Relaxed structures: I4/mmm In(001) on P6222 NbSi2(10-10)

6 cells of In(001) on 2 of NbSi2(10-10), with [100] along [0001]; the film is strained by −0.6% and −3.5% in the plane and +4.6% along its normal. The learned potential PET-MAD placed the film on the substrate, for up to three pairs of terminations. DFT then relaxed up to 6 Å on each side of the interface, with the rest of the substrate held and the rest of the film rigid, and the same atoms of each slab alone.

The strained slab of I4/mmm In(001) alone (In30), relaxed in r2SCAN+rVV10:
30
Lattice="0 6.5756 0 -9.5691 0 0 0 0 23.04" pbc="T T F"
In -8.836 0.548 6.544
In -5.645 0.549 6.541
In -2.455 0.544 6.544
In -8.838 3.836 6.544
In -5.649 3.838 6.544
In -2.459 3.833 6.541
In -7.231 2.193 9.013
In -4.042 2.196 9.011
In -0.853 2.19 9.013
In -7.233 5.482 9.014
In -4.043 5.484 9.013
In -0.854 5.477 9.013
In -8.777 0.582 11.52
In -5.587 0.582 11.52
In -2.397 0.582 11.52
In -8.777 3.87 11.52
In -5.587 3.87 11.52
In -2.397 3.87 11.52
In -7.182 2.217 13.944
In -3.993 2.217 13.944
In -0.803 2.217 13.944
In -7.182 5.505 13.944
In -3.993 5.505 13.944
In -0.803 5.505 13.944
In -8.777 0.577 16.375
In -5.588 0.577 16.375
In -2.398 0.577 16.375
In -8.777 3.865 16.375
In -5.588 3.865 16.375
In -2.398 3.865 16.375

The interface (In30Nb18Si36), relaxed in r2SCAN+rVV10:
84
Lattice="0 6.5756 0 -9.5691 0 0 0 0 38.4" pbc="T T F"
Nb -4.788 2.188 7.561
Nb -0.004 2.188 7.561
Si -5.918 4.39 7.965
Si -1.134 4.39 7.965
Si -8.439 6.562 7.955
Si -3.654 6.562 7.955
Si -7.18 2.19 8.596
Si -2.395 2.19 8.596
Nb -5.964 0.016 9.386
Nb -1.18 0.016 9.386
Nb -8.388 4.37 9.384
Nb -3.604 4.37 9.384
Si -9.566 2.193 10.181
Si -4.781 2.193 10.181
Si -8.412 0.003 10.757
Si -3.627 0.003 10.757
Si -5.942 4.379 10.757
Si -1.157 4.379 10.757
Nb -7.178 2.191 11.465
Nb -2.394 2.191 11.465
Si -8.435 4.39 12.083
Si -3.65 4.39 12.083
Si -5.918 6.57 12.087
Si -1.133 6.57 12.087
Si -4.785 2.192 12.749
Si 0 2.192 12.749
Nb -8.373 0 13.505
Nb -3.588 0 13.505
Nb -5.981 4.384 13.505
Nb -1.196 4.384 13.505
Si -7.18 2.192 14.267
Si -2.398 2.195 14.263
Si -1.251 0.002 14.93
Si -8.325 4.384 14.931
Si -3.54 4.388 14.933
Si -6.037 6.571 14.936
Nb -4.791 2.196 15.532
Nb -0.005 2.193 15.526
Si -8.305 0.004 16.236
Si -3.52 0.018 16.226
Si -6.063 4.372 16.235
Si -1.276 4.381 16.229
Si -7.191 2.183 16.93
Si -2.388 2.211 16.925
Nb -3.63 4.427 17.63
Nb -5.959 6.541 17.65
Nb -8.412 4.4 17.689
Nb -1.185 6.554 17.681
Si -0.017 2.186 18.234
Si -4.786 2.204 18.251
Si -8.269 0.185 18.909
Si -3.495 0.244 18.877
Si -6.115 4.164 18.925
Si -1.338 4.202 18.907
In -1.481 0.294 20.814
In -8.383 3.926 20.789
In -5.011 5.813 20.881
In -5.159 2.561 21.149
In -2.162 3.339 21.306
In -7.828 0.867 21.433
In -0.388 5.385 23.435
In -6.779 5.259 23.482
In -0.264 2.119 23.634
In -3.544 5.139 23.573
In -3.408 1.724 23.737
In -6.587 2.075 23.917
In -8.188 0.293 26.201
In -4.999 0.293 26.201
In -1.809 0.293 26.201
In -8.188 3.581 26.201
In -4.999 3.581 26.201
In -1.809 3.581 26.201
In -6.594 1.929 28.625
In -3.404 1.929 28.625
In -0.215 1.929 28.625
In -6.594 5.216 28.625
In -3.404 5.216 28.625
In -0.215 5.216 28.625
In -8.189 0.288 31.056
In -4.999 0.288 31.056
In -1.81 0.288 31.056
In -8.189 3.576 31.056
In -4.999 3.576 31.056
In -1.81 3.576 31.056

The interface (In30Nb18Si36), relaxed in r2SCAN+rVV10:
84
Lattice="0 6.5756 0 -9.5691 0 0 0 0 38.4" pbc="T T F"
Si -7.172 2.194 7.56
Si -2.387 2.194 7.56
Nb -8.309 4.39 8.237
Nb -3.525 4.39 8.237
Nb -6.044 6.571 8.235
Nb -1.26 6.571 8.235
Si -9.568 2.194 8.906
Si -4.783 2.194 8.906
Si -8.438 0.041 9.479
Si -3.653 0.041 9.479
Si -5.92 4.344 9.482
Si -1.136 4.344 9.482
Nb -7.179 2.193 10.289
Nb -2.395 2.193 10.289
Si -8.43 4.407 10.87
Si -3.645 4.407 10.87
Si -5.922 6.554 10.871
Si -1.138 6.554 10.871
Si -4.787 2.191 11.522
Si -0.003 2.191 11.522
Nb -8.374 0 12.312
Nb -3.589 0 12.312
Nb -5.98 4.386 12.312
Nb -1.195 4.386 12.312
Si -7.177 2.192 13.049
Si -2.392 2.192 13.049
Si -6.037 0 13.707
Si -1.253 0 13.707
Si -8.316 4.384 13.707
Si -3.532 4.384 13.707
Nb -4.78 2.195 14.388
Nb 0 2.19 14.386
Si -8.319 0.006 15.03
Si -6.043 4.381 15.014
Si -1.253 4.384 15.032
Si -3.53 6.569 15.03
Si -7.172 2.195 15.701
Si -2.388 2.183 15.686
Nb -8.383 4.391 16.436
Nb -5.977 6.566 16.427
Nb -3.589 4.386 16.457
Nb -1.189 6.558 16.459
Si -9.554 2.148 17.241
Si -4.792 2.203 17.278
Si -8.319 0.022 17.836
Si -5.957 4.364 17.767
Si -3.687 0.015 17.902
Si -1.117 4.348 17.906
Nb -2.377 2.171 18.407
Nb -7.186 2.247 18.497
Si -5.791 0.104 19.076
Si -8.507 4.447 19.078
Si -3.383 4.439 19.195
Si -1.532 6.416 19.225
In -0.104 2.197 20.331
In -6.005 4.453 20.634
In -3.444 1.928 21.086
In -6.743 1.555 21.3
In -9.231 5.768 21.317
In -2.844 5.391 21.707
In -0.896 3.396 23.071
In -7.41 4.006 23.436
In -4.88 0.29 23.539
In -4.313 3.54 23.636
In -8.039 0.605 23.812
In -1.614 0.527 23.866
In -6.552 2.154 26.195
In -3.362 2.154 26.195
In -0.173 2.154 26.195
In -6.552 5.442 26.195
In -3.362 5.442 26.195
In -0.173 5.442 26.195
In -8.147 0.501 28.619
In -4.958 0.501 28.619
In -1.768 0.501 28.619
In -8.147 3.789 28.619
In -4.958 3.789 28.619
In -1.768 3.789 28.619
In -6.553 2.149 31.05
In -3.363 2.149 31.05
In -0.173 2.149 31.05
In -6.553 5.437 31.05
In -3.363 5.437 31.05
In -0.173 5.437 31.05
